Relaxed crystal structures

InSb3(PO4)6 (Pc), relaxed in HSE06:
{"group": "Pc", "cell": {"a": 8.457, "b": 8.663, "c": 14.534, "beta": 124.78}, "sites": [["In", "2a", 0.0014, 0.2198, 0.002], ["Sb", "2a", 0.2371, 0.2192, 0.7374], ["Sb", "2a", 0.5093, 0.2821, 0.5081], ["Sb", "2a", 0.7385, 0.2826, 0.2368], ["P", "2a", 0.1118, 0.1416, 0.4694], ["P", "2a", 0.3479, 0.3668, 0.9772], ["P", "2a", 0.4137, 0.1325, 0.2689], ["P", "2a", 0.6165, 0.3745, 0.7641], ["P", "2a", 0.832, 0.0051, 0.6214], ["P", "2a", 0.9102, 0.4974, 0.6304], ["O", "2a", 0.0664, 0.0253, 0.944], ["O", "2a", 0.1082, 0.4191, 0.6867], ["O", "2a", 0.1925, 0.1818, 0.5916], ["O", "2a", 0.2048, 0.3742, 0.006], ["O", "2a", 0.2217, 0.1902, 0.1762], ["O", "2a", 0.2638, 0.1826, 0.446], ["O", "2a", 0.284, 0.2485, 0.8832], ["O", "2a", 0.3763, 0.4765, 0.4367], ["O", "2a", 0.4017, 0.0364, 0.799], ["O", "2a", 0.4711, 0.3352, 0.7919], ["O", "2a", 0.5013, 0.2297, 0.3762], ["O", "2a", 0.5151, 0.3488, 0.6377], ["O", "2a", 0.5491, 0.3123, 0.0762], ["O", "2a", 0.5656, 0.1349, 0.2408], ["O", "2a", 0.6412, 0.0887, 0.5826], ["O", "2a", 0.6436, 0.4484, 0.2834], ["O", "2a", 0.7609, 0.368, 0.5693], ["O", "2a", 0.7976, 0.2838, 0.8321], ["O", "2a", 0.8308, 0.0559, 0.0253], ["O", "2a", 0.8573, 0.1197, 0.2049], ["O", "2a", 0.8791, 0.3845, 0.0477], ["O", "2a", 0.9013, 0.4364, 0.2266], ["O", "2a", 0.9372, 0.2501, 0.3963], ["O", "2a", 1.0016, 0.1166, 0.6963]]}

Ca5(PO4)3Br (P63/m), relaxed in HSE06:
{"group": "P6_3/m", "cell": {"a": 9.878, "c": 6.68}, "sites": [["Ca", "4f", "1/3", "2/3", 0.0059], ["Ca", "6h", 0.2738, 0.0259, 0.25], ["P", "6h", 0.4147, 0.3818, 0.25], ["O", "6h", 0.3628, 0.504, 0.25], ["O", "6h", 0.596, 0.4614, 0.25], ["O", "12i", 0.3572, 0.275, 0.0646], ["Br", "2b", 0, 0, 0]]}

AlPO4 (R-3), relaxed in HSE06:
{"group": "R-3", "cell": {"a": 21.016, "c": 5.087}, "sites": [["Al", "18f", 0.2477, 0.0519, 0.275], ["P", "18f", 0.2463, 0.1984, 0.2102], ["O", "18f", 0.2268, 0.1219, 0.3024], ["O", "18f", 0.3285, 0.2446, 0.1591], ["O", "18f", 0.2252, 0.2358, 0.4211], ["O", "18f", 0.2042, 0.1918, -0.0419]]}

Al3H4C2(PO4)3 (P-1), relaxed in HSE06:
{"group": "P-1", "cell": {"a": 12.295, "b": 12.261, "c": 5.094, "alpha": 81.73, "beta": 82.25, "gamma": 117.84}, "sites": [["Al", "2i", 0.2996, -0.145, 0.2095], ["Al", "2i", 0.1444, 0.445, 0.0807], ["Al", "2i", -0.4431, -0.2989, 0.5188], ["P", "2i", 0.445, 0.1501, 0.0168], ["P", "2i", -0.1492, 0.2942, 0.1729], ["P", "2i", -0.2955, -0.4474, 0.4545], ["O", "2i", 0.3516, 0.0154, 0.1821], ["O", "2i", -0.0149, 0.3324, 0.1995], ["O", "2i", -0.3347, -0.352, 0.5223], ["O", "2i", 0.5747, 0.1638, -0.075], ["O", "2i", -0.1587, 0.4114, 0.0683], ["O", "2i", -0.4116, -0.576, 0.4856], ["O", "2i", 0.456, 0.2439, 0.1912], ["O", "2i", -0.2399, 0.2237, 0.4503], ["O", "2i", -0.2163, -0.462, 0.6471], ["O", "2i", 0.3974, 0.1785, -0.2313], ["O", "2i", -0.1842, 0.208, -0.0256], ["O", "2i", -0.2172, -0.3989, 0.1619], ["C", "2i", 0.0392, 0.0221, 0.1045], ["C", "2i", -0.0391, -0.0222, 0.3953], ["H", "2i", 0.0954, 0.1259, 0.0502], ["H", "2i", 0.1075, -0.0118, 0.0934], ["H", "2i", -0.0949, -0.126, 0.4496], ["H", "2i", -0.1079, 0.0111, 0.4059]]}

Al2H4BC2P2O8(PO4) (P-1), relaxed in HSE06:
{"group": "P-1", "cell": {"a": 12.205, "b": 11.737, "c": 4.893, "alpha": 81.72, "beta": 83.02, "gamma": 121.03}, "sites": [["B", "2i", 0.3041, -0.1448, 0.1593], ["Al", "2i", 0.139, 0.4337, 0.0632], ["Al", "2i", -0.4501, -0.295, 0.5756], ["P", "2i", 0.4558, 0.1401, -0.0324], ["P", "2i", -0.1666, 0.2866, 0.2332], ["P", "2i", -0.2867, -0.4244, 0.4499], ["O", "2i", 0.3492, -0.0026, 0.1497], ["O", "2i", -0.0257, 0.331, 0.2387], ["O", "2i", -0.3247, -0.3238, 0.5079], ["O", "2i", 0.591, 0.1621, -0.044], ["O", "2i", -0.1737, 0.4105, 0.1287], ["O", "2i", -0.4045, -0.5538, 0.409], ["O", "2i", 0.4505, 0.2457, 0.1061], ["O", "2i", -0.2501, 0.2175, 0.5361], ["O", "2i", -0.2386, -0.4631, 0.698], ["O", "2i", 0.432, 0.1602, -0.3282], ["O", "2i", -0.2086, 0.1946, 0.0215], ["O", "2i", -0.1779, -0.3575, 0.1797], ["C", "2i", 0.0346, -0.001, 0.1146], ["C", "2i", -0.0306, 0.0071, 0.3817], ["H", "2i", 0.1374, 0.0849, 0.0489], ["H", "2i", 0.0361, -0.0943, 0.1502], ["H", "2i", -0.1353, -0.0734, 0.4368], ["H", "2i", -0.0253, 0.1042, 0.3512]]}

Al5H6C3(PO4)5 (P21), relaxed in HSE06:
{"group": "P2_1", "cell": {"a": 9.759, "b": 8.098, "c": 14.014, "beta": 111.09}, "sites": [["Al", "2a", 0.5255, 0.1633, 0.125], ["Al", "2a", 0.1518, 0.1651, 0.3413], ["Al", "2a", 0.713, 0.1643, 0.4539], ["Al", "2a", -0.465, 0.1564, -0.2751], ["Al", "2a", 0.1327, 0.182, -0.27], ["P", "2a", -0.5688, 0.2805, -0.1098], ["P", "2a", -0.1893, 0.2861, -0.3162], ["P", "2a", -0.7595, 0.2915, -0.4394], ["P", "2a", 0.4243, 0.2826, 0.297], ["P", "2a", -0.1736, 0.2953, 0.2843], ["O", "2a", -0.5108, 0.4512, -0.1191], ["O", "2a", -0.1553, 0.4682, -0.2952], ["O", "2a", -0.7751, 0.4635, -0.486], ["O", "2a", 0.4878, 0.4561, 0.3212], ["O", "2a", -0.1897, 0.4804, 0.2677], ["O", "2a", 0.4686, 0.239, 0.0021], ["O", "2a", 0.4135, 0.2334, 0.1894], ["O", "2a", -0.2926, 0.2098, 0.1966], ["O", "2a", 0.5267, 0.1647, 0.3764], ["O", "2a", -0.1875, 0.2532, 0.3865], ["O", "2a", 0.2722, 0.2813, 0.3031], ["O", "2a", -0.0246, 0.2405, 0.285], ["O", "2a", 0.2048, 0.1651, 0.4745], ["O", "2a", -0.4943, 0.1582, -0.1591], ["O", "2a", 0.2642, 0.2759, -0.1646], ["O", "2a", -0.6022, 0.2701, -0.3648], ["O", "2a", 0.1338, 0.2732, -0.3828], ["O", "2a", -0.2927, 0.2301, -0.2631], ["O", "2a", -0.0461, 0.1888, -0.2723], ["O", "2a", -0.2616, 0.2606, -0.4312], ["C", "2a", 0.0421, 0.0503, -0.0002], ["C", "2a", -0.04, 0.217, 0.0027], ["C", "2a", 0.0415, 0.3841, -0.0004], ["H", "2a", 0.1461, 0.049, 0.0651], ["H", "2a", 0.0717, 0.0513, -0.0685], ["H", "2a", -0.1449, 0.2167, -0.0616], ["H", "2a", -0.0677, 0.2168, 0.0717], ["H", "2a", 0.1455, 0.3854, 0.0648], ["H", "2a", 0.0716, 0.3834, -0.0684]]}

Al4H6C3(BP4O16)(PO4) (P21), relaxed in HSE06:
{"group": "P2_1", "cell": {"a": 9.701, "b": 7.989, "c": 13.769, "beta": 111.71}, "sites": [["Al", "2a", 0.5545, 0.1633, 0.1341], ["Al", "2a", 0.1646, 0.1667, 0.3537], ["B", "2a", 0.7193, 0.1645, 0.4568], ["Al", "2a", -0.4296, 0.1684, -0.2769], ["Al", "2a", 0.1619, 0.1712, -0.2789], ["P", "2a", -0.5443, 0.2684, -0.1076], ["P", "2a", -0.1639, 0.2809, -0.3335], ["P", "2a", -0.7153, 0.3235, -0.4313], ["P", "2a", 0.444, 0.2868, 0.3038], ["P", "2a", -0.1607, 0.2875, 0.3114], ["O", "2a", -0.5226, 0.4512, -0.1278], ["O", "2a", -0.1186, 0.4632, -0.3119], ["O", "2a", -0.7427, 0.4901, -0.4909], ["O", "2a", 0.4697, 0.471, 0.332], ["O", "2a", -0.2062, 0.4707, 0.3064], ["O", "2a", 0.5136, 0.2379, 0.0092], ["O", "2a", 0.4457, 0.2567, 0.1948], ["O", "2a", -0.2611, 0.1973, 0.2133], ["O", "2a", 0.5652, 0.1826, 0.3845], ["O", "2a", -0.1717, 0.2084, 0.4099], ["O", "2a", 0.2925, 0.2352, 0.302], ["O", "2a", -0.0019, 0.2757, 0.3168], ["O", "2a", 0.2468, 0.1832, 0.4887], ["O", "2a", -0.4553, 0.1645, -0.1576], ["O", "2a", 0.2909, 0.2219, -0.155], ["O", "2a", -0.5533, 0.3107, -0.3593], ["O", "2a", 0.1861, 0.3131, -0.3673], ["O", "2a", -0.2546, 0.2286, -0.269], ["O", "2a", -0.0246, 0.1733, -0.2982], ["O", "2a", -0.2567, 0.2663, -0.4508], ["C", "2a", 0.0351, 0.0389, -0.0098], ["C", "2a", -0.0334, 0.2058, 0.0112], ["C", "2a", 0.0362, 0.3725, -0.0088], ["H", "2a", 0.1535, 0.0374, 0.039], ["H", "2a", 0.0289, 0.0403, -0.0908], ["H", "2a", -0.1519, 0.2063, -0.0369], ["H", "2a", -0.0269, 0.2052, 0.0923], ["H", "2a", 0.1543, 0.3732, 0.0405], ["H", "2a", 0.0314, 0.3721, -0.0894]]}

Al3H6B2C3P5O20 (P21), relaxed in HSE06:
{"group": "P2_1", "cell": {"a": 9.34, "b": 7.85, "c": 13.506, "beta": 111.13}, "sites": [["Al", "2a", 0.5781, 0.172, 0.1232], ["Al", "2a", 0.2086, 0.1748, 0.3418], ["B", "2a", 0.7215, 0.17, 0.4482], ["B", "2a", -0.4208, 0.1782, -0.2855], ["Al", "2a", 0.1723, 0.1653, -0.2904], ["P", "2a", -0.5118, 0.2774, -0.1212], ["P", "2a", -0.1763, 0.2819, -0.3398], ["P", "2a", -0.6726, 0.3208, -0.4369], ["P", "2a", 0.4642, 0.3334, 0.2832], ["P", "2a", -0.1348, 0.2661, 0.312], ["O", "2a", -0.5076, 0.4701, -0.1276], ["O", "2a", -0.1787, 0.4641, -0.3033], ["O", "2a", -0.704, 0.4996, -0.4852], ["O", "2a", 0.4992, 0.5166, 0.3242], ["O", "2a", -0.1865, 0.4495, 0.3111], ["O", "2a", 0.5539, 0.2219, -0.006], ["O", "2a", 0.4819, 0.3158, 0.1759], ["O", "2a", -0.2303, 0.1777, 0.2086], ["O", "2a", 0.5763, 0.216, 0.3647], ["O", "2a", -0.1523, 0.1729, 0.4076], ["O", "2a", 0.3014, 0.2822, 0.27], ["O", "2a", 0.0319, 0.2633, 0.3234], ["O", "2a", 0.3204, 0.1973, 0.4754], ["O", "2a", -0.4059, 0.2035, -0.175], ["O", "2a", 0.3229, 0.2141, -0.1721], ["O", "2a", -0.5104, 0.3175, -0.3515], ["O", "2a", 0.207, 0.2784, -0.3896], ["O", "2a", -0.2681, 0.1699, -0.2913], ["O", "2a", -0.013, 0.2134, -0.2986], ["O", "2a", -0.2447, 0.2854, -0.4618], ["C", "2a", -0.0374, 0.0517, 0.0099], ["C", "2a", 0.038, 0.2184, -0.0079], ["C", "2a", -0.0361, 0.3856, 0.0107], ["H", "2a", 0.1578, -0.1151, 0.0397], ["H", "2a", 0.0324, -0.1128, -0.0927], ["H", "2a", -0.1588, 0.0532, -0.041], ["H", "2a", -0.0349, 0.0495, 0.0916], ["H", "2a", 0.1592, 0.2182, 0.0436], ["H", "2a", 0.0363, 0.2188, -0.0893]]}

C3H6B5P5O20 (P21), relaxed in HSEsol:
{"group": "P2_1", "cell": {"a": 8.724, "b": 7.48, "c": 12.528, "beta": 111.5}, "sites": [["B", "2a", 0.5479, 0.1688, 0.1173], ["B", "2a", 0.1543, 0.1612, 0.3228], ["B", "2a", 0.7223, 0.1597, 0.449], ["B", "2a", -0.4276, 0.1642, -0.2848], ["B", "2a", 0.159, 0.1644, -0.2882], ["P", "2a", -0.5499, 0.2865, -0.1227], ["P", "2a", -0.154, 0.291, -0.3292], ["P", "2a", -0.7233, 0.2921, -0.453], ["P", "2a", 0.4285, 0.2874, 0.2832], ["P", "2a", -0.1621, 0.2868, 0.2815], ["O", "2a", -0.5049, 0.4825, -0.1262], ["O", "2a", -0.0936, 0.4806, -0.2934], ["O", "2a", -0.7537, 0.4822, -0.4992], ["O", "2a", 0.4442, 0.4798, 0.3255], ["O", "2a", -0.2169, 0.48, 0.2823], ["O", "2a", 0.4927, 0.2218, -0.0018], ["O", "2a", 0.4614, 0.2809, 0.1722], ["O", "2a", -0.2743, 0.1957, 0.1715], ["O", "2a", 0.5498, 0.1718, 0.3758], ["O", "2a", -0.1691, 0.1886, 0.3861], ["O", "2a", 0.2574, 0.2124, 0.2591], ["O", "2a", 0.0141, 0.2826, 0.2871], ["O", "2a", 0.248, 0.1692, 0.4455], ["O", "2a", -0.4509, 0.1742, -0.1762], ["O", "2a", 0.2658, 0.2637, -0.1891], ["O", "2a", -0.5459, 0.2761, -0.3712], ["O", "2a", 0.1567, 0.2476, -0.3943], ["O", "2a", -0.2646, 0.2316, -0.2666], ["O", "2a", -0.0061, 0.1661, -0.2887], ["O", "2a", -0.2422, 0.2888, -0.459], ["C", "2a", -0.0408, 0.1341, 0.007], ["C", "2a", 0.0396, 0.3032, -0.0093], ["C", "2a", -0.048, 0.4685, 0.0056], ["H", "2a", 0.1746, -0.0303, 0.0573], ["H", "2a", 0.0576, -0.0328, -0.0905], ["H", "2a", -0.1678, 0.1295, -0.0545], ["H", "2a", -0.0501, 0.134, 0.0916], ["H", "2a", 0.1673, 0.3068, 0.0511], ["H", "2a", 0.0481, 0.3046, -0.0943]]}

Al2H6B3C3P5O20 (P21), relaxed in HSEsol:
{"group": "P2_1", "cell": {"a": 9.021, "b": 7.719, "c": 13.219, "beta": 111.42}, "sites": [["Al", "2a", 0.5731, 0.1812, 0.1244], ["B", "2a", 0.2177, 0.172, 0.3452], ["B", "2a", 0.7183, 0.1727, 0.4464], ["B", "2a", -0.4276, 0.1757, -0.2898], ["Al", "2a", 0.1431, 0.1748, -0.306], ["P", "2a", -0.5291, 0.2711, -0.1291], ["P", "2a", -0.196, 0.3165, -0.3475], ["P", "2a", -0.6895, 0.3205, -0.4514], ["P", "2a", 0.4453, 0.323, 0.2837], ["P", "2a", -0.1094, 0.2681, 0.3174], ["O", "2a", -0.5419, 0.4655, -0.1413], ["O", "2a", -0.2372, 0.4948, -0.3166], ["O", "2a", -0.7145, 0.505, -0.4959], ["O", "2a", 0.4978, 0.506, 0.3264], ["O", "2a", -0.0999, 0.4607, 0.3393], ["O", "2a", 0.5334, 0.2217, -0.0105], ["O", "2a", 0.4465, 0.3034, 0.1697], ["O", "2a", -0.2323, 0.2304, 0.2058], ["O", "2a", 0.5654, 0.1971, 0.3584], ["O", "2a", -0.1513, 0.173, 0.4053], ["O", "2a", 0.2772, 0.285, 0.2798], ["O", "2a", 0.0499, 0.2032, 0.3207], ["O", "2a", 0.3131, 0.1985, 0.4592], ["O", "2a", -0.4093, 0.2038, -0.1772], ["O", "2a", 0.3082, 0.1892, -0.1869], ["O", "2a", -0.5289, 0.3096, -0.3585], ["O", "2a", 0.1782, 0.2726, -0.4125], ["O", "2a", -0.2719, 0.1825, -0.297], ["O", "2a", -0.0185, 0.2853, -0.2986], ["O", "2a", -0.2578, 0.3058, -0.4717], ["C", "2a", -0.0349, 0.0277, 0.0146], ["C", "2a", 0.0337, 0.1941, -0.0133], ["C", "2a", -0.0323, 0.3618, 0.015], ["H", "2a", 0.1622, -0.138, 0.026], ["H", "2a", 0.0093, -0.1372, -0.1024], ["H", "2a", -0.1647, 0.0286, -0.0274], ["H", "2a", -0.0133, 0.0267, 0.1018], ["H", "2a", 0.1635, 0.1934, 0.0286], ["H", "2a", 0.012, 0.1941, -0.1005]]}

Al2H6B3C3P5O20 (P21), relaxed in HSE06:
{"group": "P2_1", "cell": {"a": 9.083, "b": 7.766, "c": 13.287, "beta": 111}, "sites": [["Al", "2a", 0.5734, 0.1819, 0.1245], ["B", "2a", 0.215, 0.1726, 0.3458], ["B", "2a", 0.7195, 0.1737, 0.4466], ["B", "2a", -0.4318, 0.1766, -0.2906], ["Al", "2a", 0.1407, 0.1757, -0.3023], ["P", "2a", -0.5337, 0.2719, -0.1286], ["P", "2a", -0.1971, 0.317, -0.3467], ["P", "2a", -0.6942, 0.3209, -0.45], ["P", "2a", 0.4463, 0.3226, 0.2864], ["P", "2a", -0.1106, 0.2702, 0.3145], ["O", "2a", -0.5473, 0.4655, -0.1413], ["O", "2a", -0.2381, 0.4963, -0.3179], ["O", "2a", -0.7183, 0.5046, -0.4948], ["O", "2a", 0.4987, 0.506, 0.3265], ["O", "2a", -0.0983, 0.4623, 0.3363], ["O", "2a", 0.5307, 0.224, -0.0103], ["O", "2a", 0.4478, 0.2991, 0.1729], ["O", "2a", -0.2334, 0.2341, 0.2037], ["O", "2a", 0.5648, 0.1987, 0.3624], ["O", "2a", -0.1535, 0.1771, 0.4024], ["O", "2a", 0.2791, 0.2868, 0.2837], ["O", "2a", 0.0465, 0.2021, 0.3163], ["O", "2a", 0.3027, 0.1978, 0.4603], ["O", "2a", -0.4163, 0.2047, -0.1786], ["O", "2a", 0.3044, 0.1897, -0.1836], ["O", "2a", -0.5328, 0.3084, -0.3602], ["O", "2a", 0.177, 0.276, -0.4075], ["O", "2a", -0.2761, 0.1857, -0.2968], ["O", "2a", -0.0214, 0.2843, -0.2953], ["O", "2a", -0.2537, 0.3041, -0.47], ["C", "2a", -0.0355, 0.0243, 0.0145], ["C", "2a", 0.0345, 0.1905, -0.0122], ["C", "2a", -0.0324, 0.3586, 0.0147], ["H", "2a", 0.1604, -0.1414, 0.0268], ["H", "2a", 0.0119, -0.1397, -0.101], ["H", "2a", -0.1634, 0.0257, -0.028], ["H", "2a", -0.0165, 0.0228, 0.1006], ["H", "2a", 0.1623, 0.1894, 0.0304], ["H", "2a", 0.016, 0.1903, -0.0982]]}

Al2H6B3C3P5O20 (Cc), relaxed in HSE06:
{"group": "Cc", "cell": {"a": 19.148, "b": 12.736, "c": 7.781, "beta": 114.52}, "sites": [["Al", "4a", 0.2092, -0.1051, 0.4048], ["Al", "4a", -0.1405, 0.2796, 0.0402], ["B", "4a", -0.2284, -0.1052, -0.0549], ["B", "4a", -0.0049, -0.3784, 0.1744], ["B", "4a", 0.1383, 0.3228, 0.3159], ["P", "4a", 0.2014, 0.128, 0.4901], ["P", "4a", -0.2228, 0.0902, 0.0911], ["P", "4a", 0.0014, 0.407, 0.3172], ["P", "4a", 0.1349, -0.3091, 0.458], ["P", "4a", -0.1451, -0.2818, 0.1397], ["O", "4a", 0.1986, 0.1402, 0.6811], ["O", "4a", -0.2535, 0.0825, 0.2433], ["O", "4a", -0.0246, 0.3951, 0.4763], ["O", "4a", 0.1077, -0.3385, 0.611], ["O", "4a", -0.1516, -0.2434, 0.3167], ["O", "4a", 0.1738, 0.0195, 0.4088], ["O", "4a", -0.1902, -0.0142, 0.0593], ["O", "4a", 0.1569, -0.1939, 0.4739], ["O", "4a", -0.1748, -0.1936, -0.0078], ["O", "4a", 0.1478, 0.2097, 0.3553], ["O", "4a", -0.1574, 0.169, 0.1481], ["O", "4a", 0.0705, -0.3302, 0.2643], ["O", "4a", -0.0611, -0.3046, 0.1883], ["O", "4a", 0.0839, 0.3681, 0.3831], ["O", "4a", -0.0527, 0.3418, 0.1516], ["O", "4a", -0.0064, -0.477, 0.268], ["O", "4a", 0.3062, -0.1197, 0.5606], ["O", "4a", -0.2958, -0.1236, -0.017], ["O", "4a", 0.2838, 0.1375, 0.5115], ["O", "4a", -0.2885, 0.1224, -0.0955], ["C", "4a", -0.0028, -0.0343, -0.0399], ["C", "4a", -0.007, 0.0323, 0.1201], ["C", "4a", -0.006, -0.0302, 0.29], ["H", "4a", 0.0399, 0.089, 0.1674], ["H", "4a", -0.0599, 0.0782, 0.0609], ["H", "4a", 0.0426, -0.0842, 0.3385], ["H", "4a", -0.057, -0.0796, 0.242], ["H", "4a", 0.05, 0.0809, 0.5159], ["H", "4a", -0.0495, 0.0914, 0.4136]]}

Al2H6B3C3P5O20 (P21), relaxed in HSE06:
{"group": "P2_1", "cell": {"a": 9.005, "b": 7.758, "c": 12.892, "beta": 110.46}, "sites": [["B", "2a", 0.5629, 0.1862, 0.1128], ["B", "2a", 0.1957, 0.1775, 0.3133], ["Al", "2a", 0.7494, 0.1842, 0.4435], ["B", "2a", -0.4528, 0.1819, -0.2933], ["Al", "2a", 0.148, 0.1831, -0.2646], ["P", "2a", -0.5249, 0.3212, -0.1108], ["P", "2a", -0.1958, 0.3278, -0.3262], ["P", "2a", -0.7353, 0.287, -0.4579], ["P", "2a", 0.4512, 0.3221, 0.2705], ["P", "2a", -0.126, 0.2776, 0.2619], ["O", "2a", -0.4952, 0.5149, -0.1058], ["O", "2a", -0.2375, 0.5037, -0.2904], ["O", "2a", -0.7876, 0.4729, -0.4867], ["O", "2a", 0.5096, 0.504, 0.3121], ["O", "2a", -0.1412, 0.4676, 0.2327], ["O", "2a", 0.5535, 0.2471, 0.0043], ["O", "2a", 0.4681, 0.3016, 0.1566], ["O", "2a", -0.2672, 0.1778, 0.1829], ["O", "2a", 0.5567, 0.1927, 0.3509], ["O", "2a", -0.1206, 0.2529, 0.3803], ["O", "2a", 0.2809, 0.3002, 0.2672], ["O", "2a", 0.0262, 0.2038, 0.2536], ["O", "2a", 0.2408, 0.1922, 0.4343], ["O", "2a", -0.4416, 0.2405, -0.1835], ["O", "2a", 0.2991, 0.2819, -0.1586], ["O", "2a", -0.5591, 0.2877, -0.3837], ["O", "2a", 0.1693, 0.2025, -0.3945], ["O", "2a", -0.2933, 0.1889, -0.2956], ["O", "2a", -0.0223, 0.2873, -0.2669], ["O", "2a", -0.2317, 0.3258, -0.4502], ["C", "2a", -0.051, -0.006, -0.0083], ["C", "2a", 0.0472, 0.1594, 0.0047], ["C", "2a", -0.0468, 0.3277, -0.0093], ["H", "2a", 0.1379, -0.1694, 0.0915], ["H", "2a", 0.1124, -0.1728, -0.0477], ["H", "2a", -0.1419, -0.008, -0.0908], ["H", "2a", -0.1144, -0.0029, 0.0502], ["H", "2a", 0.1409, 0.1585, 0.0857], ["H", "2a", 0.1091, 0.1571, -0.0546]]}
